Relaxed structures from a DFT study of HfCp2Me2 adsorbed on β-Si3N4(0001) with 6.0 F and 6.0 NH per nm²

They can include metastable forms and reference structures, such as a clean host or a free molecule. Learned potentials proposed many of the starting structures, and made any amorphous part.

A slab (C12F9H43HfN60Si45), relaxed in r2SCAN+rVV10 with the first 60 atoms held:
170
Lattice="13.1581 0 0 -6.5791 11.3953 0 0 0 29" pbc="T T F"
H 10.907 0.976 5
H 6.859 1.361 5
H 1.971 1.461 5
H 4.328 4.775 5
H 0.28 5.159 5
H 8.55 5.26 5
H -2.251 8.573 5
H 6.859 8.957 5
H 1.971 9.058 5
H 4.546 1.866 5.36
H -0.657 2.727 5.36
H 9.268 3.005 5.359
H -2.033 5.664 5.36
H 5.922 6.525 5.36
H 2.689 6.803 5.359
H 4.546 9.463 5.36
H -0.657 10.323 5.36
H -3.89 10.602 5.359
N 8.772 0 6.197
Si 10.487 0.212 6.197
Si 7.731 1.379 6.197
Si 1.52 2.207 6.197
N -0.203 2.392 6.197
N 4.609 2.426 6.197
N 8.752 2.779 6.197
N 2.193 3.798 6.197
Si 3.908 4.011 6.197
Si 1.152 5.177 6.197
Si 8.099 6.006 6.197
N -1.97 6.225 6.197
N 6.376 6.191 6.197
N 2.173 6.577 6.197
N -4.386 7.597 6.197
Si -2.672 7.809 6.197
Si 7.731 8.975 6.197
Si 1.52 9.804 6.197
N -0.203 9.989 6.197
N 4.609 10.023 6.197
N -4.406 10.375 6.197
N 4.386 0 7.649
N 10.985 1.02 7.649
N 1.97 1.372 7.649
N 6.782 1.406 7.649
Si 5.059 1.591 7.649
Si -1.152 2.42 7.649
Si 9.251 3.586 7.649
N -2.193 3.799 7.649
N 4.406 4.818 7.649
N 0.203 5.205 7.649
N 8.549 5.171 7.649
Si -1.52 5.389 7.649
Si 5.427 6.218 7.649
Si 2.672 7.384 7.649
N 4.386 7.597 7.649
N -2.173 8.617 7.649
N 1.97 8.969 7.649
N 6.782 9.003 7.649
Si 5.059 9.188 7.649
Si -1.152 10.017 7.649
Si -3.908 11.183 7.649
N 8.771 0.001 9.106
Si 10.488 0.202 9.092
Si 7.736 1.387 9.093
Si 1.514 2.213 9.092
N -0.216 2.386 9.1
N 4.623 2.416 9.102
N 8.753 2.795 9.102
N 2.2 3.8 9.105
Si 3.919 4.002 9.111
Si 1.165 5.181 9.09
Si 8.085 6.012 9.091
N -1.962 6.211 9.101
N 6.359 6.191 9.102
N 2.18 6.594 9.109
N -4.386 7.599 9.111
Si -2.668 7.798 9.094
Si 7.741 8.987 9.092
Si 1.508 9.809 9.091
N -0.217 9.979 9.101
N 4.622 10.013 9.106
N -4.402 10.39 9.101
N 10.95 1.026 10.537
N 1.987 1.392 10.534
N 6.791 1.381 10.538
N 0.214 5.163 10.529
N 8.563 5.196 10.538
N -2.19 8.608 10.546
N 1.984 9.003 10.544
N 6.804 8.994 10.545
Si 5.067 1.581 10.568
Si -1.159 2.403 10.564
Si 9.246 3.604 10.563
N 4.397 4.812 10.567
Si -1.498 5.373 10.556
Si 5.414 6.205 10.57
Si 2.663 7.409 10.574
Si 5.083 9.193 10.574
Si -1.162 10.001 10.567
Si -3.909 11.201 10.566
N -2.191 11.385 10.639
N 10.965 3.791 10.657
N 4.388 7.604 10.678
N -0.139 2.361 11.937
N 4.571 2.447 11.944
N 8.697 2.753 11.942
N 6.448 6.204 11.94
N -1.977 6.26 11.935
N 2.087 6.56 11.944
Si 10.462 0.235 11.982
Si 7.726 1.369 11.977
Si 1.553 2.235 11.972
Si 1.153 5.147 11.972
Si 8.132 6.028 11.977
Si -2.67 7.799 11.985
Si 7.756 8.964 11.978
Si 1.529 9.835 11.979
N -0.156 9.983 11.955
N 4.609 10.102 11.95
N -4.425 10.342 11.958
N 8.768 0.013 12.145
N 2.198 3.81 12.116
Si 3.927 4.027 12.063
N -4.368 7.603 12.149
H 6.037 6.659 12.745
H 4.555 1.878 12.786
H -0.604 2.603 12.803
H 9.154 3.025 12.803
H -1.932 5.739 12.8
H 2.388 6.947 12.828
H 4.618 9.573 12.813
H -0.635 10.368 12.767
H -3.829 10.541 12.761
F 6.779 8.921 13.246
F 10.924 1.077 13.258
F 2.014 1.434 13.269
F 6.788 1.379 13.266
F 0.198 5.144 13.255
F 8.608 5.204 13.26
F -2.174 8.55 13.298
F 2.038 9.008 13.253
C 4.456 4.788 13.672
H 4.22 5.848 13.776
H 5.52 4.643 13.854
F -2.275 11.142 13.98
H 3.903 4.256 14.453
H -5.234 11.016 14.544
H 0.035 9.325 14.684
H -4.244 8.561 15.043
H 7.179 0.471 15.365
C -4.846 10.664 15.486
H 3.361 2.179 15.611
C -0.161 9.796 15.634
C -4.321 9.375 15.75
H 5.115 2.206 15.856
Hf -2.381 10.952 15.928
C 0.141 11.124 15.999
C 4.177 1.777 16.224
C 1.835 0.03 16.668
H -1.175 8.161 16.744
C -0.821 9.18 16.721
H 1.532 1.058 16.786
C -3.917 9.339 17.104
H 4.026 2.142 17.244
C -0.317 11.328 17.324
H -3.483 8.493 17.612
C -4.164 10.61 17.669
C -0.903 10.127 17.774
H 6.337 0.852 17.882
H -1.347 9.96 18.744
H -3.95 10.908 18.685
